Relaxed surfaces of SmCu3Fe4O12 (Im-3)

Miller indices refer to the conventional cell with roughly a = 7.3 Å. A slab's termination, or an adsorbate's site, needn't be the most stable one. Unless it was free, the lattice is the bulk crystal's, which may come from another functional.

A (110) slab (12 Cu, 16 Fe, 48 O and 4 Sm atoms, net moment 0.2 μB), relaxed in r2SCAN+U with the first 36 atoms held:
80
Lattice="7.3851 0 0 0 10.4441 0 0 0 25.1501" pbc="T T F"
O 3.693 0.754 11.079
O 0 5.976 11.079
Fe 1.846 0 11.206
Fe 5.539 0 11.206
Cu 0 2.611 11.206
Cu 3.693 2.611 11.206
Fe 1.846 5.222 11.206
Fe 5.539 5.222 11.206
Cu 0 7.833 11.206
Cu 3.693 7.833 11.206
O 3.693 4.468 11.333
O 0 9.69 11.333
O 1.223 1.619 12.198
O 6.162 1.619 12.198
O 2.469 6.841 12.198
O 4.916 6.841 12.198
O 1.403 4.357 12.952
O 5.982 4.357 12.952
O 2.29 9.579 12.952
O 5.096 9.579 12.952
O 3.693 2.738 13.063
O 0 7.96 13.063
Sm 0 0 13.817
Cu 3.693 0 13.817
Fe 1.846 2.611 13.817
Fe 5.539 2.611 13.817
Cu 0 5.222 13.817
Sm 3.693 5.222 13.817
Fe 1.846 7.833 13.817
Fe 5.539 7.833 13.817
O 0 2.484 14.571
O 3.693 7.706 14.571
O 2.29 0.865 14.682
O 5.096 0.865 14.682
O 1.403 6.087 14.682
O 5.982 6.087 14.682
O 2.276 4.196 7.748
O 5.114 4.2 7.746
O 1.417 9.418 7.748
O 5.963 9.422 7.746
O 0.005 2.842 7.962
O 3.687 8.064 7.962
Cu 3.695 5.108 8.51
Cu 7.383 10.33 8.51
Fe 1.776 2.64 8.67
Fe 5.612 2.64 8.67
Sm 7.384 5.059 8.699
Fe 1.917 7.862 8.67
Fe 5.466 7.862 8.67
Sm 3.693 10.281 8.699
O 1.446 0.82 9.335
O 5.936 0.818 9.338
O 3.689 2.389 9.268
O 2.246 6.042 9.335
O 5.141 6.04 9.338
O 0.004 7.611 9.268
O 1.234 3.61 10.267
O 6.151 3.608 10.267
O 2.458 8.832 10.267
O 4.927 8.83 10.267
O 2.451 3.728 15.376
O 1.241 8.95 15.376
O 4.943 3.666 15.472
O 6.135 8.888 15.472
Fe 1.967 0.106 16.434
Fe 5.337 0.086 16.437
O 7.376 0.627 16.447
Cu 3.609 2.714 16.372
Fe 1.725 5.328 16.434
Fe 5.74 5.308 16.437
O 3.702 5.849 16.447
Cu 0.083 7.936 16.372
Cu 0.235 2.474 16.484
Cu 3.458 7.696 16.484
O 0.091 4.328 16.743
O 3.601 9.55 16.743
O 4.801 1.653 17.242
O 2.147 1.89 17.184
O 6.276 6.875 17.242
O 1.545 7.112 17.184

A (100) slab (12 Cu, 16 Fe, 48 O and 4 Sm atoms), relaxed in r2SCAN+U:
80
Lattice="7.3851 0 0 0 7.3851 0 0 0 30.2301" pbc="T T F"
O 2.45 3.962 7.677
Fe 1.981 1.945 7.983
O 1.297 0.121 8.132
O 3.758 1.554 8.163
Fe 2.093 5.704 8.326
O 5.997 7.373 8.303
Cu 4.686 0.553 9.406
Cu 7.333 0.039 9.508
Sm 3.937 3.555 9.534
O 1.337 2.552 9.646
Cu 7.227 3.711 9.618
O 5.819 4.83 9.631
O 0.877 5.17 9.622
O 6.022 2.396 9.705
O 3.295 5.818 9.859
O 3.755 1.482 10.783
O 5.93 7.366 10.774
O 1.132 0.083 11.033
Fe 1.9 5.612 11.27
Fe 1.91 1.876 11.395
Fe 5.706 5.488 11.414
Fe 5.602 1.967 11.557
O 2.515 3.772 11.831
O 4.951 3.777 11.942
O 0.062 2.326 12.127
O 0.071 5.148 12.087
O 2.372 6.204 13.174
O 5.132 6.205 13.177
Sm 0.121 0.056 13.308
Cu 3.747 0.055 13.251
O 2.348 1.285 13.282
O 5.168 1.258 13.309
Cu 0.085 3.751 13.318
Cu 3.704 3.767 13.282
O 0.055 5.18 14.503
O 0.057 2.368 14.562
O 2.479 3.75 14.672
O 4.946 3.748 14.704
Fe 5.607 1.905 15.146
Fe 1.915 5.597 15.084
Fe 5.592 5.601 15.08
Fe 1.899 1.909 15.15
O 1.254 0.056 15.526
O 6.172 0.057 15.558
O 3.747 1.487 15.728
O 3.75 6.06 15.668
Cu 0.012 0.075 16.948
Cu 3.778 0.058 16.912
Sm 3.813 3.748 16.923
O 1.475 4.951 16.921
O 6.04 4.977 16.948
Cu 0.054 3.747 16.979
O 1.439 2.512 17.053
O 6.065 2.512 17.056
O 3.763 1.456 18.143
O 3.755 6.018 18.103
O 1.258 0.084 18.288
O 6.208 0.08 18.4
Fe 1.91 5.66 18.673
Fe 2.014 1.796 18.816
Fe 5.602 5.569 18.835
Fe 5.593 1.92 18.96
O 4.824 3.775 19.197
O 0.063 5.174 19.447
O 2.238 3.674 19.457
O 6.987 2.125 20.371
O 2.329 6.089 20.525
Cu 3.534 0.018 20.612
O 2.126 1.138 20.599
O 4.57 1.477 20.608
O 5.029 6.244 20.584
Cu 3.641 3.731 20.723
Sm 0.245 7.247 20.696
Cu 0.994 4.245 20.824
Fe 5.785 2.012 21.904
O 2.304 3.68 21.927
O 4.99 3.814 22.098
O 0.066 5.246 22.067
Fe 5.673 5.638 22.247
O 6.142 0.27 22.553

A (211) slab (24 Cu, 32 Fe, 96 O and 8 Sm atoms), relaxed in r2SCAN+U with the first 64 atoms held:
160
Lattice="10.4441 0 0 0 12.7913 0 0 0 28.23" pbc="T T F"
O 8.825 2.748 11.89
O 8.825 9.143 11.89
O 6.087 2.028 12.179
O 4.468 4.368 12.243
O 6.087 8.424 12.179
O 4.468 10.763 12.243
Fe 2.611 1.066 12.316
Fe 7.833 1.066 12.316
Cu 2.611 4.264 12.316
Cu 7.833 4.264 12.316
Fe 2.611 7.462 12.316
Fe 7.833 7.462 12.316
Cu 2.611 10.659 12.316
Cu 7.833 10.659 12.316
O 0.754 4.16 12.39
O 0.754 10.556 12.39
O 9.579 0.104 12.454
O 9.579 6.499 12.454
O 6.841 5.78 12.743
O 6.841 12.176 12.743
O 4.357 0.616 13.178
O 4.357 7.011 13.178
O 2.484 2.748 13.389
O 2.484 9.143 13.389
O 1.619 0.104 13.76
Sm 0 2.132 13.824
Cu 5.222 2.132 13.824
Fe 0 5.33 13.824
Fe 5.222 5.33 13.824
O 1.619 6.499 13.76
Sm 0 8.528 13.824
Cu 5.222 8.528 13.824
Fe 0 11.725 13.824
Fe 5.222 11.725 13.824
O 8.825 4.16 13.888
O 8.825 10.556 13.888
O 7.96 1.516 14.259
O 7.96 7.912 14.259
O 6.087 3.648 14.47
O 6.087 10.044 14.47
O 3.603 4.879 14.905
O 3.603 11.275 14.905
O 0.865 4.16 15.194
O 0.865 10.556 15.194
Cu 2.611 0 15.331
Cu 7.833 0 15.331
O 9.69 0.104 15.258
Fe 2.611 3.198 15.331
Fe 7.833 3.198 15.331
Cu 2.611 6.396 15.331
Cu 7.833 6.396 15.331
O 9.69 6.499 15.258
Fe 2.611 9.593 15.331
Fe 7.833 9.593 15.331
O 5.976 6.292 15.405
O 5.976 12.688 15.405
O 4.357 2.236 15.469
O 4.357 8.631 15.469
O 1.619 1.516 15.757
O 1.619 7.912 15.757
O 9.579 2.748 16.193
O 9.579 9.143 16.193
O 7.706 4.879 16.404
O 7.706 11.275 16.404
O 1.306 2.064 7.591
O 1.306 8.46 7.591
O 9.13 6.017 7.756
O 9.13 12.413 7.756
Sm 10.328 4.029 8.042
Sm 10.328 10.424 8.042
Fe 10.433 0.875 8.122
Fe 10.433 7.271 8.122
O 7.999 3.675 8.274
O 7.999 10.07 8.274
O 3.453 0.5 8.829
O 3.453 6.896 8.829
Cu 2.538 2.028 9.153
O 0.955 6.09 9.21
Cu 2.538 8.424 9.153
O 0.954 12.485 9.21
Cu 7.742 2.139 9.291
O 9.625 2.15 9.286
Fe 7.972 5.26 9.319
Cu 7.741 8.535 9.291
O 9.625 8.545 9.286
Fe 7.972 11.655 9.319
O 5.936 2.091 9.39
O 5.936 8.486 9.39
O 4.464 4.629 9.501
Fe 2.74 5.278 9.452
O 4.464 11.025 9.501
Fe 2.74 11.674 9.452
O 1.632 3.615 9.578
O 1.632 10.011 9.578
O 7.61 0.551 10.235
O 9.614 4.791 10.235
O 7.61 6.947 10.235
O 9.614 11.186 10.235
Sm 5.197 0.193 10.684
Fe 5.207 3.318 10.678
O 6.884 4.407 10.717
Sm 5.197 6.589 10.684
Fe 5.207 9.713 10.678
O 6.884 10.803 10.718
O 3.564 2.047 10.753
O 3.564 8.443 10.753
Fe 0.035 3.138 10.892
Cu 0.061 6.304 10.868
Fe 0.035 9.534 10.892
Cu 0.061 12.7 10.868
O 2.68 5.787 11.306
O 2.68 12.182 11.306
O 0.877 1.487 11.444
O 0.877 7.882 11.444
Fe 5.306 1.1 16.803
O 6.815 2.324 16.803
Sm 5.201 4.321 16.796
Fe 5.306 7.495 16.803
O 6.815 8.721 16.803
Sm 5.201 10.717 16.796
Cu 10.42 4.186 16.871
O 3.634 6.33 16.89
Cu 10.42 10.582 16.871
O 3.634 12.726 16.89
Fe 0.069 1.054 17.071
Fe 0.069 7.45 17.071
O 2.731 3.723 17.287
O 2.731 10.119 17.287
O 0.815 5.682 17.55
O 0.815 12.077 17.55
O 8.811 0.825 18.077
O 4.582 2.37 18.143
O 8.811 7.219 18.077
O 4.582 8.766 18.143
Cu 8.044 2.55 18.249
Fe 7.914 5.521 18.225
O 6.099 6.294 18.241
Cu 8.042 8.943 18.249
Fe 7.914 11.918 18.225
O 6.099 12.689 18.241
Cu 2.756 2.179 18.316
Fe 2.548 5.47 18.258
Cu 2.756 8.575 18.316
Fe 2.548 11.866 18.258
O 0.989 2.023 18.375
O 9.315 4.124 18.38
O 0.989 8.418 18.376
O 9.316 10.52 18.38
O 6.891 3.864 18.926
O 6.892 10.259 18.927
O 4.192 4.795 19.337
O 4.192 11.191 19.337
O 2.907 0.654 19.397
O 2.907 7.05 19.397
Cu 4.759 0.15 19.676
Fe 5.279 3.206 19.702
Cu 4.758 6.546 19.675
Fe 5.279 9.602 19.701
O 5.332 1.613 20.554
O 5.33 8.009 20.555

A (111) slab (18 Cu, 24 Fe, 72 O and 6 Sm atoms, net moment 2 μB), relaxed in r2SCAN+U with the first 50 atoms held:
120
Lattice="10.4441 0 0 5.222 9.0448 0 0 0 28.4588" pbc="T T F"
O 1.619 0.064 11.994
O 9.579 1.37 11.994
O 4.468 7.611 11.994
Sm 5.222 3.015 12.098
Cu 10.444 3.015 12.098
Cu 7.833 7.537 12.098
Cu 13.055 7.537 12.098
O 11.309 4.66 12.201
O 8.825 5.966 12.201
O 11.198 7.464 12.201
O 6.841 1.081 12.713
O 2.738 2.58 12.713
O 6.087 5.384 12.713
Fe 0 0 13.163
Fe 5.222 0 13.163
Fe 2.611 4.522 13.163
Fe 7.833 4.522 13.163
O 9.579 3.661 13.614
O 12.928 6.465 13.614
O 8.825 7.963 13.614
O 4.468 1.581 14.126
O 6.841 3.079 14.126
O 4.357 4.385 14.126
Cu 2.611 1.507 14.229
Cu 7.833 1.507 14.229
Cu 5.222 6.03 14.229
Sm 10.444 6.03 14.229
O 11.198 1.434 14.333
O 6.087 7.675 14.333
O 14.047 8.981 14.333
O 12.063 4.096 14.845
O 7.96 5.595 14.845
O 11.309 8.399 14.845
Fe 5.222 3.015 15.295
Fe 10.444 3.015 15.295
Fe 7.833 7.537 15.295
Fe 13.055 7.537 15.295
O 2.484 0.435 15.746
O 8.825 1.933 15.746
O 4.357 6.676 15.746
O 9.69 4.596 16.258
O 12.063 6.094 16.258
O 9.579 7.4 16.258
Sm 0 0 16.361
Cu 5.222 0 16.361
Cu 2.611 4.522 16.361
Cu 7.833 4.522 16.361
O 6.087 1.645 16.465
O 3.603 2.951 16.465
O 5.976 4.449 16.465
O 12.089 7.41 7.592
O 5.207 4.468 7.66
O 4.356 1.987 7.758
Sm 10.625 5.89 7.973
O 6.391 7.809 8.012
O 11.165 1.599 8.071
Cu 2.57 1.776 8.095
Cu 5.869 6.089 8.064
O 7.774 5.669 8.282
O 11.954 3.984 8.447
Fe 5.149 3.125 8.839
Fe 10.482 2.923 9.076
Fe 13.109 7.376 9.066
Fe 7.928 7.528 9.081
O 4.445 6.791 9.237
O 2.573 0.389 9.447
O 9.058 1.848 9.381
O 9.809 7.394 9.568
O 9.699 4.552 9.717
Sm 0.158 0.021 9.845
Cu 5.288 0.134 9.905
O 6.121 1.794 9.901
Cu 7.768 4.515 9.881
O 12.052 6.007 9.898
Cu 13 4.446 9.988
O 3.579 2.951 10.078
O 5.861 4.41 10.106
O 13.071 8.614 10.522
O 6.878 7.047 10.621
O 11.403 2.38 10.671
Fe 7.88 1.587 10.952
Fe 5.188 6.028 11.038
Fe 2.679 1.468 11.101
Fe 10.425 6.023 11.056
O 4.425 0.706 11.534
O 7.707 3.438 11.498
O 3.559 4.969 11.457
O 11.325 2.368 17.025
O 6.817 7.223 17.032
O 13.209 8.575 17.021
Fe 7.787 1.434 17.358
Fe 10.417 6.008 17.529
Fe 5.293 6.055 17.462
Fe 2.617 1.623 17.624
O 7.753 3.385 17.793
O 3.634 5.037 17.796
O 4.33 0.634 17.856
O 9.516 1.312 18.279
Sm 5.287 3.048 18.444
Cu 10.309 2.956 18.462
Cu 13.146 7.439 18.538
O 4.542 7.603 18.498
O 1.568 0.182 18.606
O 11.193 4.545 18.59
O 8.695 6.014 18.605
O 11.311 7.395 18.551
Cu 7.8 7.659 18.584
O 6.157 5.261 19.048
O 3.081 2.806 19.178
O 6.63 1.081 19.308
Fe 12.935 4.601 19.294
Fe 10.415 8.82 19.344
Fe 7.799 4.583 19.361
Fe 10.294 0.062 19.542
O 9.262 3.451 19.948
O 13.166 6.285 19.951
O 8.83 8.196 19.989
Cu 8.012 1.987 20.344
O 6.861 3.362 20.352
O 9.17 0.683 20.798

A (100) slab (24 Cu, 32 Fe, 96 O and 8 Sm atoms), relaxed in r2SCAN+U:
160
Lattice="7.3851 0 0 0 14.7701 0 0 0 30.2301" pbc="T T F"
O 6.184 2.134 7.697
O 1.239 2.162 7.69
Cu 0.006 3.548 7.691
O 1.456 4.681 7.716
O 5.945 4.688 7.728
Sm 3.705 3.886 7.826
Cu 0.04 0.814 8.128
Cu 3.505 14.732 8.528
O 3.667 1.753 8.746
O 3.705 5.828 8.797
O 3.681 12.958 8.771
O 3.863 9.003 8.92
O 1.483 14.628 8.922
O 6.032 14.684 9.047
O 1.347 7.499 9.28
O 6.057 7.569 9.292
Fe 1.844 5.701 9.371
Fe 5.534 5.698 9.388
Fe 5.468 1.943 9.627
Fe 2.141 9.122 9.641
Fe 5.423 12.789 9.646
Fe 1.897 2.042 9.661
Fe 5.421 9.195 9.671
Fe 1.934 12.731 9.672
O 7.28 9.673 10.043
O 7.361 12.45 9.959
O 4.941 3.74 10.053
O 2.457 3.788 10.071
O 7.383 5.185 10.137
O 7.382 2.274 10.159
O 2.334 10.979 10.254
O 5.029 10.983 10.252
Sm 0.027 7.407 11.275
Cu 7.35 11.051 11.276
O 2.282 1.209 11.377
O 5.074 1.204 11.39
Cu 3.704 3.791 11.441
Cu 7.373 3.759 11.363
O 2.319 6.138 11.428
O 5.082 6.132 11.412
O 2.282 13.522 11.399
O 5.061 13.51 11.397
Cu 3.677 14.752 11.44
Sm 7.367 14.751 11.43
Cu 3.705 7.346 11.486
O 2.355 8.607 11.513
O 5.059 8.599 11.529
Cu 3.684 11.002 11.544
O 7.379 12.493 12.516
O 7.38 2.3 12.589
O 0.004 5.132 12.608
O 0.003 9.68 12.562
O 2.471 3.708 12.84
O 4.93 3.711 12.838
O 2.469 11.071 12.924
O 4.911 11.065 12.92
Fe 1.831 1.876 13.245
Fe 5.545 1.875 13.246
Fe 1.844 5.576 13.24
Fe 5.555 5.58 13.24
Fe 1.818 9.213 13.308
Fe 5.573 9.208 13.31
Fe 1.815 12.902 13.283
Fe 5.556 12.898 13.284
O 1.218 0 13.643
O 6.163 14.767 13.633
O 3.689 1.397 13.835
O 1.228 7.393 13.782
O 6.164 7.391 13.789
O 3.698 6 13.911
O 3.688 13.375 13.856
O 3.694 8.804 13.951
Cu 3.688 0.008 15.076
O 1.383 2.47 15.08
O 6.002 2.468 15.082
Cu 0.001 3.702 15.088
Sm 3.694 3.703 15.086
O 1.386 4.932 15.117
O 6.005 4.932 15.117
O 1.383 9.853 15.148
Sm 3.691 11.088 15.144
Cu 7.384 11.087 15.142
O 1.38 12.317 15.113
O 5.999 12.317 15.113
Cu 7.381 14.768 15.056
Cu 0.004 7.383 15.174
Cu 3.697 7.393 15.154
O 6.002 9.855 15.151
O 3.691 1.419 16.279
O 3.687 13.386 16.319
O 1.221 0.006 16.441
O 6.157 0.008 16.448
O 3.697 5.99 16.374
O 3.696 8.782 16.395
O 1.222 7.382 16.597
O 6.167 7.385 16.588
Fe 1.812 1.823 16.92
Fe 5.567 1.828 16.922
Fe 1.829 5.513 16.947
Fe 5.57 5.517 16.947
Fe 1.84 9.26 16.984
Fe 5.554 9.261 16.985
Fe 1.831 12.965 16.99
Fe 5.541 12.961 16.99
O 2.474 3.68 17.31
O 4.916 3.686 17.307
O 2.455 11.096 17.392
O 4.914 11.093 17.39
O 0.005 9.685 17.641
O 7.381 12.517 17.622
O 7.382 2.294 17.668
O 0.006 5.108 17.714
O 2.326 1.214 18.701
O 5.03 1.222 18.717
Cu 3.701 3.617 18.686
Cu 3.68 14.731 18.744
O 2.324 6.125 18.833
O 5.103 6.137 18.831
Sm 0.018 7.366 18.8
Cu 3.708 7.367 18.79
O 2.311 8.589 18.84
Cu 3.681 11.176 18.789
O 2.303 13.517 18.818
O 5.066 13.523 18.803
O 5.103 8.594 18.853
Cu 0.012 11.144 18.867
Sm 7.358 0.021 18.955
Cu 0.035 3.666 18.954
O 2.356 3.598 19.978
O 5.051 3.594 19.976
O 0.003 9.659 20.072
O 0.002 12.57 20.093
O 0.105 2.288 20.187
O 2.444 11.125 20.177
O 4.928 11.173 20.159
O 0.024 5.065 20.271
Fe 5.244 1.737 20.589
Fe 1.964 1.81 20.559
Fe 5.451 5.346 20.558
Fe 1.962 5.404 20.585
Fe 1.917 9.328 20.603
Fe 5.488 9.427 20.569
Fe 1.851 13.083 20.842
O 1.328 0.184 20.938
Fe 5.541 13.086 20.859
O 6.038 0.114 20.951
O 1.353 7.299 21.183
O 3.522 1.618 21.31
O 5.902 7.243 21.308
O 3.68 13.213 21.433
O 3.704 5.573 21.459
O 3.718 9.138 21.484
Cu 3.88 7.347 21.702
Cu 7.345 8.199 22.103
Sm 3.68 11.271 22.404
O 1.201 9.519 22.533
O 6.146 9.547 22.54
Cu 7.379 10.933 22.539
O 1.44 12.073 22.503
O 5.929 12.066 22.514
